Relaxed crystal structures

PtTe2 (P-3m1), relaxed in optB88-vdW:
{"group": "P-3m1", "cell": {"a": 4.091, "c": 5.356}, "sites": [["Pt", "1a", 0, 0, 0], ["Te", "2d", "1/3", "2/3", 0.2582]]}

CoTaTe2 (P21/c), relaxed in optB88-vdW:
{"group": "P2_1/c", "cell": {"a": 8.272, "b": 6.334, "c": 7.789, "beta": 115.09}, "sites": [["Co", "4e", 0.1022, 0.1513, 0.0606], ["Ta", "4e", 0.0156, 0.524, 0.8106], ["Te", "4e", 0.2309, 0.7445, 0.6472], ["Te", "4e", 0.3118, 0.251, 0.9084]]}
